Relaxed structures from a DFT study of these cases:
- Al on Ga's site with added H near the interface of amorphous Al2O3 on amorphous InGaZnO4
- Al on Ga's site near the interface of amorphous Al2O3 on amorphous InGaZnO4

They can include metastable forms and reference structures, such as a clean host or a free molecule. Learned potentials proposed many of the starting structures, and made any amorphous part.

A periodic cell (Al52Ga20HIn20O158Zn20, charge +1), relaxed in r2SCAN:
271
Lattice="11 0 0 0 11 0 0 0 25.6374" pbc="T T T"
O 0.252 9.91 0.225
Ga 8.267 3.75 0.299
O 7.595 9.457 0.257
Zn 6.957 0.263 0.482
Zn 3.554 0.576 0.543
In 2.549 3.935 0.475
O 5.702 7.223 0.764
Ga 5.667 5.283 1.065
O 8.952 5.333 1.059
In 10.943 6.122 1.115
In 3.51 7.483 1.109
O 1.357 7.732 1.142
In 9.425 9.052 1.121
O 5.892 3.214 1.172
O 3.819 5.38 1.312
O 3.373 9.8 1.381
O 3.092 2.185 1.561
O 8.993 2.659 1.619
O 0.372 0.927 1.721
Zn 10.914 2.841 1.66
Zn 1.513 9.701 1.78
O 5.866 0.302 2.113
O 0.868 4.436 2.167
Ga 5.916 2.074 2.559
O 9.771 7.469 2.569
O 8.866 10.386 2.724
O 6.368 5.524 2.865
Zn 8.509 5.763 2.923
Ga 10.431 0.249 3.143
In 4.559 9.985 3.082
O 4.207 7.862 3.169
Ga 2.956 1.962 3.353
Zn 8.808 2.854 3.539
O 0.568 9.717 3.517
O 1.298 6.682 3.751
O 7.156 1.911 3.92
O 4.676 2.607 3.857
Ga 1.384 4.794 3.916
Ga 10.982 7.926 3.916
O 3.154 0.243 3.978
In 6.098 7.344 4.01
Zn 5.02 4.626 4.063
O 1.713 2.844 4.293
O 9.112 4.552 4.31
O 10.025 1.504 4.378
In 7.702 10.928 4.539
O 3.212 5.071 4.568
O 6.014 9.474 4.566
Zn 3.032 7.082 4.652
Zn 1.846 10.291 4.948
O 7.891 7.023 4.976
Ga 5.772 2.282 5.517
Zn 0.005 2.624 5.629
O 6.172 4.093 5.571
O 0.674 4.597 5.705
O 10.828 7.963 5.745
O 2.725 8.718 5.734
O 4.953 6.872 5.777
In 7.959 5.094 5.944
O 9.068 10.145 5.868
O 6.709 0.859 6.206
In 2.688 3.768 6.196
In 4.804 8.861 6.398
O 4.162 2.193 6.546
In 8.8 8.216 6.597
Zn 0.148 6.133 6.658
O 1.082 10.564 6.742
O 1.421 2.311 7.065
Ga 1.161 8.7 7.085
Zn 2.719 0.808 7.295
O 9.762 2.235 7.253
O 9.284 6.197 7.274
In 10.102 0.068 7.461
O 6.901 8.803 7.511
O 4.284 10.541 7.544
Zn 4.574 6.11 7.564
O 1.563 7.008 7.654
O 3.736 4.454 7.868
O 7.491 4.393 7.996
In 6.427 10.905 8.045
O 10.25 8.871 8.282
Ga 4.398 2.764 8.403
H 6.693 4.832 8.432
O 4.401 7.939 8.398
In 8.148 2.457 8.59
O 6.065 1.916 8.737
O 8.395 0.206 8.762
In 0.343 2.851 8.781
Zn 8.9 5.487 9.062
O 3.136 1.555 9.19
O 5.832 5.877 9.201
O 2.086 9.44 9.218
Ga 3.902 9.572 9.165
O 10.99 0.82 9.433
In 6.415 7.917 9.386
Zn 1.97 7.34 9.482
O 9.598 3.779 9.638
O 1.626 3.934 9.945
Ga 10.006 8.046 9.947
O 5.604 9.931 9.892
Zn 1.761 0.172 10.034
O 8.312 7.105 10.079
O 4.618 3.428 10.283
O 0.286 6.826 10.424
Ga 4.636 5.254 10.502
In 9.36 0.27 10.699
O 7.935 1.874 10.748
Zn 5.975 1.984 10.719
O 3.235 6.526 10.69
Ga 2.84 2.842 10.879
O 9.777 9.341 11.285
O 2.041 1.317 11.548
In 1.249 5.289 11.601
In 9.188 3.172 11.728
O 3.444 9.348 11.742
Zn 7.457 6.454 11.999
Ga 4.252 7.524 12.02
Zn 5.206 10.282 12.027
O 5.402 5.915 12.065
O 5.949 8.406 12.112
O 5.256 1.176 12.249
O 2.974 4.154 12.24
O 10.982 3.737 12.327
O 8.048 4.707 12.434
O 10.092 1.064 12.561
Ga 0.932 1.259 12.97
Ga 9.844 8.855 13.089
O 8.322 7.759 13.267
Ga 2.349 9.158 13.267
O 0.6 8.267 13.365
Zn 4.293 4.757 13.461
O 3.228 7.388 13.506
Ga 5.984 1.933 13.732
O 0.837 5.578 13.687
O 7.841 2.219 13.8
Ga 6.719 8.505 13.862
O 1.523 10.756 13.854
O 5.859 3.757 13.965
Al 0.094 4.04 14.127
Al 7.7 4.104 14.07
O 6.385 10.275 14.098
O 0.904 2.458 14.312
O 9.536 9.951 14.54
Al 0.731 7.01 14.62
In 9.305 1.05 14.786
O 9.425 3.947 14.828
O 7.399 5.606 15.048
O 3.142 9.28 15.074
O 4.113 5.712 15.287
Al 3.653 7.552 15.321
O 5.721 7.647 15.264
O 5.349 1.451 15.425
O 10.231 7.252 15.516
Al 1.949 10.458 15.605
Al 6.223 10.938 15.717
O 3.063 3.416 15.764
O 1.993 6.832 15.794
Al 5.787 5.76 15.863
O 0.671 4.274 16.03
Al 8.679 6.487 15.96
Al 9.842 8.987 16.031
Al 1.388 2.525 16.058
Al 2.45 5.074 16.054
O 7.874 0.307 16.259
O 2.232 1.012 16.283
O 8.199 8.232 16.317
O 0.478 9.681 16.336
O 10.488 1.908 16.424
Al 4.588 2.788 16.395
Al 9.771 3.603 16.652
O 5.713 4.144 16.763
O 5.547 9.761 16.818
Al 6.537 8.234 16.957
O 8.044 2.858 17.216
O 8.915 5.195 17.177
O 3.961 7.681 17.284
O 6.609 6.413 17.406
Al 7.253 4.386 17.612
O 2.73 10.188 17.686
Al 7.898 1.204 17.782
O 2.52 5.215 17.829
Al 4.184 9.326 17.839
O 4.264 1.979 17.914
O 1.514 2.602 18.026
Al 2.62 1.074 18.123
Al 0.982 9.609 18.054
Al 2.713 6.892 18.301
O 10.302 3.541 18.47
O 1.364 7.977 18.544
O 10.172 9.122 18.515
O 6.471 0.582 18.628
Al 1.149 4.329 18.625
Al 10.874 1.823 18.652
O 6.775 8.537 18.724
O 0.858 0.231 18.805
O 9.315 0.858 18.765
O 0.115 5.776 18.858
Al 9.452 5.081 19.197
Al 7.207 6.817 19.164
O 7.466 4.775 19.329
O 8.944 6.864 19.339
Al 10.692 7.468 19.257
Al 5.099 1.558 19.45
O 4.55 9.37 19.622
Al 9.464 10.321 19.629
Al 6.373 10.009 19.778
O 3.315 0.923 19.868
O 3.441 6.766 19.92
O 1.867 4.261 20.326
O 0.439 1.939 20.43
O 5.971 2.843 20.428
O 5.942 6.425 20.357
O 7.982 10.214 20.5
Al 0.964 0.212 20.692
Al 4.826 7.791 20.733
Al 6.143 4.657 20.778
O 2.068 9.772 20.834
O 5.551 0.394 20.859
O 9.777 4.733 20.923
Al 3.745 10.511 20.91
Al 2.934 5.503 21.036
O 0.108 7.502 20.985
O 10.438 10.369 21.054
Al 1.287 3.021 21.463
O 6.178 8.817 21.463
O 4.366 4.62 21.629
Al 6.586 1.699 21.792
Al 0.044 5.813 21.8
Al 1.662 8.187 21.763
O 3.604 8.219 22.018
O 1.808 6.287 22.147
Al 7.587 9.636 22.12
O 8.262 2.367 22.211
O 7.186 4.886 22.288
Al 8.871 4.225 22.368
O 0.979 0.491 22.498
O 2.687 2.479 22.483
O 0.413 3.978 22.631
O 3.844 10.933 22.723
Al 10.598 10.248 22.844
Al 4.13 3.409 22.902
O 6.973 0.119 22.986
O 9.046 9.086 22.979
O 5.617 2.471 23.091
O 9.768 5.963 23.074
Al 2.451 0.869 23.265
O 0.758 8.874 23.264
Al 6.577 5.766 23.706
O 5.019 6.437 23.69
Al 4.123 7.896 23.652
Al 5.331 10.803 23.68
Al 8.71 1.749 23.824
Al 9.257 7.478 23.766
O 9.983 0.542 24.157
O 9.293 3.561 24.189
O 7.566 7.168 24.22
Al 0.081 3.929 24.323
O 5.346 9.121 24.267
O 4.05 3.494 24.676
O 2.793 8.003 24.766
O 2.099 0.548 24.916
Al 5.709 2.668 24.98
Al 1.024 8.398 25.001
O 5.184 0.84 25.12
O 7.499 1.96 25.124
O 6.672 4.61 25.089
O 0.999 5.142 25.191
O 10.253 7.661 25.229
Al 6.539 8.215 25.233
O 0.532 2.578 25.361
Al 0.405 0.742 25.478

A periodic cell (Al52Ga20HIn20O158Zn20, charge +1), relaxed in r2SCAN:
271
Lattice="11 0 0 0 11 0 0 0 25.6374" pbc="T T T"
Ga 8.297 3.686 0.278
O 7.59 9.436 0.264
O 0.279 9.882 0.26
In 2.569 3.897 0.488
Zn 6.885 0.202 0.594
Zn 3.558 0.475 0.625
O 5.663 7.164 0.625
Ga 5.751 5.281 0.976
O 8.977 5.287 1.002
In 10.95 6.103 1.08
In 3.551 7.463 1.131
O 1.394 7.677 1.131
In 9.428 9.057 1.113
O 5.895 3.153 1.155
O 3.907 5.262 1.472
O 3.361 9.742 1.54
O 3.071 2.146 1.576
O 9.027 2.623 1.61
O 0.379 0.923 1.742
Zn 10.942 2.844 1.671
Zn 1.491 9.621 1.849
O 5.763 0.208 2.238
O 0.88 4.46 2.176
Ga 5.826 2.006 2.535
O 9.753 7.452 2.512
O 8.846 10.415 2.708
O 6.434 5.508 2.76
Zn 8.509 5.728 2.86
O 4.345 7.7 3.115
Ga 10.428 0.244 3.162
Ga 2.84 1.956 3.369
In 4.38 9.881 3.388
Zn 8.806 2.812 3.515
Zn 4.718 4.651 3.464
O 0.521 9.699 3.552
O 4.593 2.643 3.803
O 1.269 6.746 3.771
O 7.101 1.962 3.896
Ga 1.333 4.875 3.948
Ga 10.872 7.919 3.931
O 2.973 0.302 4.081
In 6.145 7.242 4.098
O 9.222 4.525 4.23
O 1.68 2.965 4.315
O 10.054 1.515 4.392
In 7.621 10.919 4.495
O 3.21 5.152 4.558
Zn 3.047 7.123 4.597
O 6.074 9.401 4.624
O 7.987 6.982 4.944
Zn 1.747 10.152 5.097
O 6.155 4.215 5.279
O 3.212 8.909 5.261
Ga 5.731 2.341 5.41
Zn 0.066 2.702 5.594
O 10.695 8.011 5.717
O 0.714 4.746 5.806
In 8.22 5.083 5.932
O 5.148 6.826 5.949
O 9.01 10.219 5.875
H 5.658 4.699 5.954
O 6.606 0.897 6.143
In 2.719 3.925 6.24
In 4.902 8.844 6.517
O 4.223 2.392 6.563
In 8.768 8.267 6.592
Zn 0.176 6.371 6.663
O 1.107 10.53 6.88
O 1.482 2.408 7.08
O 9.813 2.366 7.173
In 10.098 0.235 7.344
Zn 2.809 0.928 7.31
O 9.291 6.324 7.386
O 6.967 8.89 7.635
O 4.247 10.571 7.628
O 7.417 4.311 7.66
O 1.644 7.224 7.661
Zn 5.003 6.177 7.773
O 3.837 4.658 7.901
Ga 1.101 8.952 7.943
In 6.409 0.002 8.031
Ga 4.488 2.943 8.428
In 8.138 2.567 8.509
O 4.534 8.018 8.541
O 10.307 8.962 8.508
O 8.422 0.327 8.669
In 0.293 3.058 8.726
O 6.064 1.981 8.755
Zn 8.356 5.538 8.976
O 3.15 1.836 9.198
Zn 2.109 6.293 9.248
Ga 3.92 9.591 9.316
O 10.98 1.017 9.384
O 6.196 6.045 9.376
O 2.102 9.71 9.354
O 9.502 3.916 9.593
In 6.542 8.156 9.631
O 1.637 4.255 9.845
Zn 1.779 0.483 9.979
O 5.637 10.136 9.956
Ga 10.108 7.996 10.114
O 8.407 7.179 10.229
O 4.71 3.55 10.347
O 0.483 6.85 10.456
In 9.399 0.297 10.625
Ga 4.974 5.335 10.578
O 3.49 6.484 10.599
O 7.957 1.884 10.72
Zn 5.999 1.954 10.719
Ga 2.862 3.077 10.834
O 9.834 9.401 11.355
O 2.031 1.563 11.516
In 9.213 3.206 11.649
O 3.518 9.352 11.717
In 1.18 5.388 11.776
Ga 4.3 7.539 11.983
O 6.025 8.441 12.023
Zn 7.626 6.475 12.058
Zn 5.24 10.338 12.104
O 5.514 5.97 12.223
O 5.219 1.241 12.264
O 2.89 4.25 12.308
O 0 3.73 12.351
O 10.098 1.086 12.529
O 8.097 4.697 12.467
Ga 0.928 1.33 12.922
Ga 9.869 8.976 13.173
Ga 2.353 9.14 13.211
O 8.378 7.816 13.328
O 3.234 7.374 13.45
O 0.598 8.295 13.436
Zn 4.298 4.81 13.453
Ga 5.956 1.982 13.74
O 1.575 10.794 13.743
O 7.807 2.211 13.803
O 0.634 5.633 13.781
Ga 6.735 8.497 13.846
O 5.856 3.8 14.005
Al 7.714 4.088 14.087
O 6.34 10.261 14.065
Al 0.056 4.019 14.177
O 0.851 2.427 14.352
Al 0.669 7.065 14.726
O 9.563 10.009 14.654
In 9.31 1.107 14.796
O 9.408 3.845 14.876
O 3.137 9.279 15.025
O 7.445 5.611 15.054
O 5.713 7.637 15.227
O 4.113 5.716 15.295
Al 3.658 7.553 15.292
O 5.326 1.451 15.418
Al 1.948 10.489 15.498
O 10.227 7.3 15.685
Al 6.213 10.941 15.691
O 3.062 3.412 15.77
Al 5.805 5.736 15.824
O 2.011 6.828 15.789
Al 8.65 6.531 16.038
Al 1.396 2.514 16.082
O 0.676 4.262 16.054
Al 2.459 5.071 16.067
O 7.847 0.336 16.249
Al 9.839 9.041 16.2
O 2.251 0.996 16.273
O 8.156 8.279 16.321
O 0.55 9.689 16.303
Al 4.589 2.786 16.4
O 10.505 1.891 16.499
Al 9.768 3.583 16.696
O 5.72 4.14 16.76
O 5.542 9.764 16.795
Al 6.504 8.231 16.944
O 8.919 5.181 17.196
O 8.044 2.851 17.256
O 3.975 7.691 17.282
O 6.631 6.407 17.378
Al 7.251 4.381 17.618
O 2.783 10.21 17.738
Al 7.882 1.19 17.791
O 2.529 5.216 17.839
O 4.282 1.98 17.923
Al 4.216 9.328 17.861
O 1.538 2.588 18.032
Al 1.056 9.623 18.007
Al 2.649 1.068 18.126
Al 2.728 6.895 18.302
O 10.145 9.124 18.372
O 10.319 3.535 18.493
O 1.37 7.987 18.529
O 6.465 0.555 18.64
Al 10.877 1.801 18.625
Al 1.156 4.316 18.628
O 6.742 8.519 18.716
O 0.853 0.208 18.798
O 9.308 0.842 18.762
O 0.125 5.772 18.845
Al 9.459 5.083 19.189
Al 7.205 6.811 19.159
Al 10.707 7.463 19.22
O 7.466 4.785 19.329
O 8.951 6.879 19.311
Al 5.109 1.547 19.462
O 4.561 9.361 19.646
Al 9.482 10.297 19.593
Al 6.381 9.991 19.791
O 3.331 0.927 19.884
O 3.444 6.76 19.925
O 1.869 4.245 20.329
O 0.447 1.914 20.42
O 5.997 2.827 20.432
O 5.946 6.412 20.361
O 8.007 10.17 20.482
Al 0.975 0.193 20.681
Al 4.836 7.78 20.746
Al 6.158 4.642 20.778
O 2.086 9.763 20.832
O 5.57 0.38 20.875
O 9.777 4.738 20.912
Al 3.756 10.506 20.922
Al 2.944 5.483 21.035
O 0.122 7.498 20.955
O 10.461 10.32 21.023
Al 1.29 2.994 21.461
O 6.198 8.801 21.466
O 4.372 4.582 21.619
Al 6.602 1.682 21.795
Al 0.048 5.806 21.782
Al 1.679 8.174 21.753
O 3.609 8.209 22.023
O 1.809 6.27 22.138
Al 7.611 9.617 22.113
O 8.28 2.332 22.215
O 7.214 4.848 22.278
Al 8.906 4.18 22.366
O 0.988 0.469 22.493
O 2.681 2.466 22.508
O 0.389 3.941 22.616
O 3.856 10.927 22.732
Al 10.619 10.222 22.833
Al 4.137 3.386 22.908
O 7.005 0.101 22.991
O 9.071 9.065 22.969
O 5.61 2.417 23.102
O 9.794 5.944 23.074
Al 2.454 0.845 23.285
O 0.785 8.855 23.265
O 5.042 6.409 23.609
Al 4.148 7.872 23.647
Al 6.604 5.746 23.677
Al 5.351 10.8 23.683
Al 8.706 1.682 23.83
Al 9.284 7.458 23.759
O 10.005 0.499 24.165
O 9.313 3.511 24.188
O 7.588 7.151 24.198
O 5.367 9.109 24.241
Al 0.104 3.887 24.319
O 4.074 3.495 24.684
O 2.835 7.986 24.783
O 2.127 0.501 24.941
Al 5.715 2.616 24.99
Al 1.057 8.382 25.007
O 7.502 1.91 25.137
O 6.697 4.577 25.059
O 5.183 0.791 25.162
O 1.042 5.1 25.179
O 10.278 7.653 25.219
Al 6.559 8.206 25.196
O 0.564 2.547 25.366
Al 0.43 0.712 25.508

A periodic cell (Al52Ga20HIn20O158Zn20, charge -1), relaxed in r2SCAN:
271
Lattice="11 0 0 0 11 0 0 0 25.6374" pbc="T T T"
O 7.602 9.45 0.185
O 0.323 9.892 0.215
Ga 8.319 3.737 0.287
In 2.582 3.925 0.466
Zn 6.984 0.226 0.646
O 5.727 7.136 0.634
Zn 3.593 0.491 0.675
O 8.965 5.33 1.049
In 9.442 9.06 1.028
O 5.858 3.188 1.147
Ga 5.722 5.255 1.06
In 3.592 7.462 1.085
O 1.403 7.683 1.115
In 10.957 6.117 1.163
O 3.869 5.329 1.325
O 3.066 2.171 1.578
O 9.099 2.659 1.579
Zn 10.995 2.876 1.615
O 3.377 9.741 1.553
O 0.433 0.956 1.715
Zn 1.498 9.6 1.836
O 0.962 4.445 2.146
O 5.816 0.233 2.277
O 8.83 10.58 2.401
Ga 5.85 2.058 2.538
O 9.645 7.522 2.524
O 6.406 5.465 2.866
Zn 8.469 5.78 2.938
Ga 10.395 0.274 3.057
O 4.314 7.61 3.09
Ga 2.798 1.98 3.364
Zn 8.857 2.861 3.503
O 0.422 9.706 3.479
In 4.317 9.805 3.452
O 1.059 6.71 3.674
O 7.22 1.974 3.755
O 4.569 2.615 3.801
Zn 4.888 4.636 3.846
Ga 1.282 4.861 3.955
Ga 10.738 7.966 3.964
O 2.921 0.309 4.052
O 9.509 4.543 4.123
In 7.402 10.839 4.064
O 1.648 2.992 4.348
Zn 2.874 7.105 4.281
In 6.091 7.205 4.311
O 6.109 9.258 4.324
O 10.143 1.453 4.446
O 3.179 5.171 4.557
Zn 1.638 10.192 5.021
O 7.998 6.774 5.075
O 2.997 8.833 5.11
O 6.051 3.954 5.418
Ga 5.462 2.194 5.455
O 8.774 10.054 5.459
Zn 0.175 2.878 5.643
O 6.354 0.685 5.802
O 10.675 8.12 5.767
O 0.793 4.944 5.879
In 8.858 4.982 6.043
O 5.059 6.84 6.147
H 6.503 4.202 6.26
In 9.765 0.583 6.426
In 2.754 4.099 6.393
O 3.978 2.296 6.582
In 8.677 8.238 6.59
O 0.865 10.798 6.721
O 9.578 2.851 6.849
Zn 0.414 6.614 6.79
In 3.897 8.356 6.944
Zn 2.607 0.952 7.182
O 1.399 2.608 7.228
O 4.102 10.438 7.363
O 7.363 4.571 7.539
O 9.545 6.36 7.528
Zn 5.613 5.668 7.562
O 1.799 7.757 7.642
In 6.332 10.834 7.669
O 7.056 8.832 7.835
Ga 0.834 9.359 7.924
O 8.408 0.525 8.047
O 4.037 4.544 7.982
In 8.025 2.65 8.409
O 6.043 1.936 8.546
Ga 4.372 2.762 8.531
O 10.13 9.115 8.635
In 0.199 3.185 8.854
Zn 8.408 5.605 9.027
O 4.235 8.353 9.081
O 3.283 1.258 9.156
Ga 3.856 10.267 9.261
O 6.048 6.111 9.418
O 1.951 9.836 9.392
O 10.865 1.241 9.58
O 9.313 3.888 9.585
Zn 2.319 7.649 9.612
In 6.353 8.233 9.734
O 5.658 10.48 9.854
In 9.3 10.941 9.915
O 1.745 3.946 10.003
Zn 1.563 0.598 10.117
Ga 10.041 7.948 10.146
O 8.363 7.133 10.279
O 4.593 3.429 10.38
O 0.565 6.992 10.411
Zn 6.07 1.369 10.529
O 8.018 1.541 10.537
Ga 4.78 5.285 10.48
O 3.278 6.429 10.787
Ga 2.913 2.999 11.167
O 9.828 9.429 11.311
In 1.299 5.382 11.593
O 2.168 1.424 11.719
In 9.162 2.852 11.661
O 3.406 9.377 11.854
Zn 7.604 6.302 11.998
Ga 4.256 7.544 12.014
O 5.92 8.525 11.984
O 10.926 3.761 12.122
O 5.484 5.963 12.122
O 5.215 1.269 12.249
O 8.124 4.529 12.407
Zn 5.041 10.37 12.354
O 2.897 4.241 12.505
O 10.139 1.171 12.811
Ga 0.965 1.304 13.088
Ga 9.83 8.957 13.09
O 8.334 7.768 13.236
Ga 2.3 9.14 13.333
O 0.575 8.275 13.436
Zn 4.356 4.906 13.482
O 3.267 7.358 13.527
Ga 5.936 2.051 13.706
O 0.671 5.583 13.68
O 7.789 2.202 13.812
Ga 6.721 8.463 13.78
Al 0.001 3.996 13.875
O 1.529 10.775 13.935
O 5.881 3.853 14.052
Al 7.765 4.068 14.07
O 6.28 10.219 14.069
O 1.023 2.641 14.33
O 9.516 9.941 14.591
Al 0.684 6.978 14.661
In 9.312 1.065 14.794
O 9.493 3.877 14.833
O 7.487 5.59 15.043
O 3.132 9.253 15.11
O 5.761 7.627 15.227
Al 3.671 7.529 15.336
O 5.331 1.458 15.395
O 4.152 5.717 15.369
O 10.236 7.232 15.614
Al 1.966 10.453 15.67
Al 6.205 10.943 15.675
O 3.091 3.422 15.846
Al 5.855 5.7 15.837
O 2.001 6.789 15.774
Al 1.411 2.548 16.097
Al 2.497 5.072 16.125
Al 8.673 6.489 16.051
Al 9.854 8.976 16.052
O 7.851 0.292 16.233
O 2.259 1.023 16.305
O 10.553 1.887 16.418
Al 4.613 2.772 16.425
O 0.722 4.279 16.388
O 8.215 8.246 16.36
O 0.486 9.671 16.383
Al 9.867 3.588 16.668
O 5.763 4.11 16.791
O 5.552 9.764 16.799
Al 6.537 8.23 16.932
O 8.092 2.795 17.209
O 8.939 5.14 17.197
O 3.99 7.689 17.296
O 6.666 6.405 17.37
Al 7.308 4.303 17.622
O 2.744 10.178 17.692
Al 7.924 1.149 17.776
O 4.31 1.938 17.936
O 2.621 5.231 17.89
Al 4.212 9.332 17.851
O 1.55 2.547 18.106
Al 0.998 9.582 18.095
Al 2.648 1.06 18.154
Al 2.774 6.899 18.345
O 10.297 3.486 18.52
Al 1.145 4.328 18.493
O 6.507 0.535 18.644
O 1.4 7.951 18.568
O 10.203 9.085 18.566
Al 10.908 1.796 18.707
O 6.776 8.511 18.712
O 9.347 0.809 18.759
O 0.114 5.755 18.836
O 0.877 0.194 18.856
Al 7.222 6.791 19.142
Al 9.474 5.038 19.213
O 7.485 4.728 19.327
O 8.954 6.828 19.347
Al 10.711 7.429 19.27
Al 5.136 1.507 19.472
O 4.576 9.346 19.631
Al 9.502 10.296 19.661
Al 6.405 9.969 19.792
O 3.358 0.876 19.892
O 3.484 6.765 19.959
O 1.857 4.266 20.293
O 5.971 6.384 20.34
O 6.015 2.791 20.442
O 0.449 1.896 20.489
O 8.014 10.18 20.514
Al 0.992 0.181 20.739
Al 6.173 4.613 20.767
Al 4.871 7.759 20.751
O 2.086 9.74 20.84
O 5.591 0.344 20.875
O 9.799 4.695 20.936
Al 3.774 10.456 20.95
Al 2.959 5.46 21.016
O 0.139 7.451 20.993
O 10.461 10.351 21.095
Al 1.329 3.022 21.439
O 6.231 8.769 21.454
O 4.389 4.554 21.59
Al 6.62 1.644 21.81
Al 0.094 5.761 21.808
Al 1.694 8.154 21.767
O 3.645 8.259 22.012
O 1.868 6.271 22.148
Al 7.619 9.603 22.137
O 8.288 2.318 22.231
O 7.209 4.838 22.279
Al 8.891 4.179 22.374
O 1.033 0.429 22.548
O 2.713 2.447 22.465
O 0.484 3.984 22.624
O 3.892 10.926 22.751
Al 4.162 3.365 22.888
Al 10.635 10.214 22.882
O 7.004 0.082 23.003
O 9.083 9.053 22.987
O 5.633 2.4 23.103
O 9.811 5.921 23.078
Al 2.499 0.856 23.302
O 0.792 8.825 23.267
O 5.045 6.406 23.561
Al 4.165 7.875 23.632
Al 6.599 5.733 23.691
Al 5.369 10.795 23.735
Al 9.298 7.437 23.756
Al 8.734 1.705 23.855
O 10.019 0.507 24.177
O 9.337 3.525 24.172
O 7.597 7.137 24.174
O 5.378 9.09 24.245
Al 0.12 3.928 24.312
O 4.075 3.47 24.654
O 2.851 7.992 24.759
O 2.188 0.528 24.96
Al 5.73 2.625 24.995
Al 1.073 8.36 25.004
O 6.709 4.572 25.067
O 5.217 0.795 25.199
O 7.525 1.932 25.152
O 1.009 5.143 25.195
O 10.289 7.643 25.214
Al 6.58 8.189 25.195
O 0.601 2.561 25.311
Al 0.481 0.726 25.492
